Relaxed structures: P4/nmm SmSF(001) on Fd-3m Si(111)

5 cells of SmSF(001) on 6 of Si(111), with [100] along [10-1]; the film is strained by +3.2% and −0.7% in the plane and −0.9% along its normal. The learned potential PET-MAD placed the film on the substrate, for up to three pairs of terminations. DFT then relaxed up to 6 Å on each side of the interface, with the rest of the substrate held and the rest of the film rigid, and the same atoms of each slab alone.

The interface (30 F, 6 H, 30 S, 96 Si and 30 Sm atoms), relaxed in r2SCAN+rVV10:
192
Lattice="3.8403 0 0 0 19.9548 0 0 0 60.48" pbc="T T F"
H 0.012 0.006 7.936
H 1.932 3.332 7.936
H 0.012 6.657 7.936
H 1.932 9.983 7.936
H 0.012 13.309 7.936
H 1.932 16.635 7.936
Si 0.009 0.004 9.43
Si 1.929 3.33 9.43
Si 0.009 6.655 9.43
Si 1.929 9.981 9.43
Si 0.009 13.307 9.43
Si 1.929 16.633 9.43
Si 1.928 1.111 10.186
Si 0.008 4.437 10.186
Si 1.928 7.763 10.186
Si 0.008 11.088 10.186
Si 1.928 14.414 10.186
Si 0.008 17.74 10.186
Si 1.929 1.112 12.535
Si 0.009 4.438 12.535
Si 1.929 7.764 12.535
Si 0.009 11.09 12.535
Si 1.929 14.415 12.535
Si 0.009 17.741 12.535
Si 0.01 2.22 13.315
Si 1.93 5.546 13.315
Si 0.01 8.872 13.315
Si 1.93 12.198 13.315
Si 0.01 15.523 13.315
Si 1.93 18.849 13.315
Si 0 2.217 15.661
Si 1.92 5.543 15.661
Si 0 8.869 15.661
Si 1.92 12.195 15.661
Si 0 15.52 15.661
Si 1.92 18.846 15.661
Si 0 0 16.445
Si 1.92 3.326 16.445
Si 0 6.652 16.445
Si 1.92 9.977 16.445
Si 0 13.303 16.445
Si 1.92 16.629 16.445
Si 0 0 18.797
Si 1.92 3.326 18.797
Si 0 6.652 18.797
Si 1.92 9.977 18.797
Si 0 13.303 18.797
Si 1.92 16.629 18.797
Si 1.92 1.109 19.581
Si 0 4.434 19.581
Si 1.92 7.76 19.581
Si 0 11.086 19.581
Si 1.92 14.412 19.581
Si 0 17.738 19.581
Si 1.92 1.109 21.933
Si 0 4.434 21.933
Si 1.92 7.76 21.933
Si 0 11.086 21.933
Si 1.92 14.412 21.933
Si 0 17.738 21.933
Si 0 2.217 22.716
Si 1.92 5.543 22.716
Si 0 8.869 22.716
Si 1.92 12.195 22.716
Si 0 15.52 22.716
Si 1.92 18.846 22.716
Si 0 2.217 25.068
Si 1.92 5.543 25.068
Si 0 8.869 25.068
Si 1.92 12.195 25.068
Si 0 15.52 25.068
Si 1.92 18.846 25.068
Si 0 0 25.852
Si 1.92 3.326 25.852
Si 0 6.652 25.852
Si 1.92 9.977 25.852
Si 0 13.303 25.852
Si 1.92 16.629 25.852
Si 1.918 3.341 28.169
Si 1.919 9.95 28.214
Si 3.839 13.309 28.181
Si 1.919 16.659 28.225
Si 3.839 19.925 28.213
Si 3.839 6.673 28.256
Si 1.918 1.127 28.921
Si 3.838 4.433 28.946
Si 3.839 11.091 28.926
Si 1.918 14.429 28.939
Si 1.918 7.763 29.143
Si 3.839 17.714 29.109
Si 1.916 1.072 31.249
Si 3.837 11.173 31.241
Si 3.836 4.473 31.27
Si 1.916 14.322 31.277
Si 3.837 17.81 31.519
Si 1.916 7.661 31.606
Si 3.836 2.232 31.943
Si 3.836 9.007 32.13
Si 3.836 15.428 32.062
Si 1.917 12.163 32.186
Si 1.916 5.339 32.302
Si 1.917 18.964 32.32
S 3.833 2.186 34.197
S 3.834 14.453 34.225
S 3.833 9.883 34.278
S 3.833 6.283 34.613
S 3.833 18.019 34.762
Sm 1.913 12.165 35.145
Sm 1.913 0.071 35.24
Sm 1.913 4.281 35.218
Sm 1.912 8.095 35.47
Sm 1.912 16.188 35.516
F 3.831 12.147 36.567
F 1.911 2.183 36.74
F 3.832 0.272 36.782
F 3.832 4.115 36.769
F 1.911 10.182 36.783
F 1.911 14.089 36.775
F 3.832 8.229 36.93
F 1.911 6.156 36.955
F 3.832 16.009 36.955
F 1.911 18.144 37.005
Sm 3.831 2.172 38.32
Sm 3.831 6.123 38.412
Sm 3.831 10.146 38.411
Sm 3.831 14.13 38.425
Sm 3.831 18.169 38.415
S 1.911 0.171 39.221
S 1.911 4.162 39.221
S 1.911 8.153 39.221
S 1.911 12.144 39.221
S 1.911 16.135 39.221
S 3.832 2.167 41.234
S 3.832 6.158 41.234
S 3.832 10.149 41.234
S 3.832 14.14 41.234
S 3.832 18.131 41.234
Sm 1.911 0.171 42.074
Sm 1.911 4.162 42.074
Sm 1.911 8.153 42.074
Sm 1.911 12.144 42.074
Sm 1.911 16.135 42.074
F 3.832 0.171 43.595
F 3.832 4.162 43.595
F 3.832 8.153 43.595
F 3.832 12.144 43.595
F 3.832 16.134 43.595
F 1.911 2.166 43.653
F 1.911 6.157 43.653
F 1.911 10.148 43.653
F 1.911 14.139 43.653
F 1.911 18.13 43.653
Sm 3.831 2.167 45.174
Sm 3.831 6.157 45.174
Sm 3.831 10.148 45.174
Sm 3.831 14.139 45.174
Sm 3.831 18.13 45.174
S 1.911 0.171 46.014
S 1.911 4.162 46.014
S 1.911 8.153 46.014
S 1.911 12.144 46.014
S 1.911 16.135 46.014
S 3.832 2.167 48.027
S 3.832 6.158 48.027
S 3.832 10.149 48.027
S 3.832 14.14 48.027
S 3.832 18.131 48.027
Sm 1.909 0.171 48.811
Sm 1.909 4.162 48.811
Sm 1.909 8.152 48.811
Sm 1.909 12.143 48.811
Sm 1.909 16.134 48.811
F 3.837 0.171 50.291
F 1.915 2.165 50.345
F 3.837 4.162 50.291
F 1.915 6.156 50.345
F 3.837 8.153 50.291
F 1.915 10.147 50.345
F 3.837 12.144 50.291
F 1.915 14.138 50.345
F 3.837 16.135 50.291
F 1.915 18.129 50.345
Sm 3.838 2.16 51.806
Sm 3.838 6.151 51.806
Sm 3.838 10.142 51.806
Sm 3.838 14.133 51.806
Sm 3.838 18.124 51.806
S 1.915 0.171 52.715
S 1.915 4.162 52.715
S 1.915 8.153 52.715
S 1.915 12.144 52.715
S 1.915 16.134 52.715

The strained slab of P4/nmm SmSF(001) alone (30 F, 30 S and 30 Sm atoms), relaxed in r2SCAN+rVV10:
90
Lattice="3.8403 0 0 0 19.9548 0 0 0 32" pbc="T T F"
S 3.821 2.154 6.777
S 3.821 6.145 6.778
S 3.821 10.136 6.777
S 3.821 14.127 6.777
S 3.821 18.118 6.777
Sm 1.901 0.159 7.7
Sm 1.901 4.15 7.7
Sm 1.901 8.141 7.7
Sm 1.901 12.132 7.7
Sm 1.901 16.123 7.7
F 3.821 0.159 9.214
F 3.821 4.15 9.214
F 3.821 8.141 9.215
F 3.821 12.132 9.215
F 3.821 16.123 9.214
F 1.901 2.154 9.254
F 1.901 6.146 9.254
F 1.901 10.137 9.254
F 1.901 14.127 9.254
F 1.901 18.118 9.254
Sm 3.821 2.155 10.767
Sm 3.821 6.146 10.767
Sm 3.821 10.136 10.767
Sm 3.821 14.127 10.767
Sm 3.821 18.118 10.767
S 1.901 0.159 11.602
S 1.901 4.15 11.602
S 1.901 8.141 11.602
S 1.901 12.132 11.602
S 1.901 16.123 11.602
S 3.821 2.155 13.614
S 3.821 6.146 13.614
S 3.821 10.136 13.614
S 3.821 14.127 13.614
S 3.821 18.118 13.614
Sm 1.901 0.159 14.454
Sm 1.901 4.15 14.454
Sm 1.901 8.141 14.454
Sm 1.901 12.132 14.454
Sm 1.901 16.122 14.454
F 3.821 0.159 15.975
F 1.901 2.154 16.034
F 3.821 4.149 15.975
F 1.901 6.145 16.034
F 3.821 8.14 15.975
F 1.901 10.136 16.034
F 3.821 12.131 15.975
F 1.901 14.127 16.034
F 3.821 16.122 15.975
F 1.901 18.118 16.034
Sm 3.821 2.154 17.554
Sm 3.821 6.145 17.554
Sm 3.821 10.136 17.554
Sm 3.821 14.127 17.554
Sm 3.821 18.118 17.554
S 1.901 0.159 18.395
S 1.901 4.15 18.395
S 1.901 8.141 18.395
S 1.901 12.132 18.395
S 1.901 16.123 18.395
S 3.821 2.155 20.408
S 3.821 6.146 20.408
S 3.821 10.136 20.408
S 3.821 14.127 20.408
S 3.821 18.118 20.408
Sm 1.899 0.158 21.191
Sm 1.899 4.149 21.191
Sm 1.899 8.14 21.191
Sm 1.899 12.131 21.191
Sm 1.899 16.122 21.191
F 3.827 0.159 22.671
F 1.904 2.153 22.725
F 3.827 4.15 22.671
F 1.904 6.144 22.725
F 3.827 8.141 22.671
F 1.904 10.135 22.725
F 3.827 12.132 22.671
F 1.904 14.126 22.725
F 3.827 16.123 22.671
F 1.904 18.117 22.725
Sm 3.827 2.148 24.187
Sm 3.827 6.139 24.187
Sm 3.827 10.13 24.187
Sm 3.827 14.121 24.187
Sm 3.827 18.112 24.187
S 1.905 0.159 25.096
S 1.905 4.149 25.096
S 1.905 8.14 25.096
S 1.905 12.131 25.096
S 1.905 16.122 25.096
